Relaxed crystal structures

MgSiAsP (Cc), relaxed in r2SCAN+rVV10:
{"group": "Cc", "cell": {"a": 8.224, "b": 8.223, "c": 6.572, "beta": 127.92}, "sites": [["Mg", "4a", 0, 0.1317, 0], ["Si", "4a", 0.0118, 0.3802, 0.4998], ["As", "4a", 0.1518, 0.1428, 0.7496], ["P", "4a", 0.1128, 0.3967, 0.2504]]}
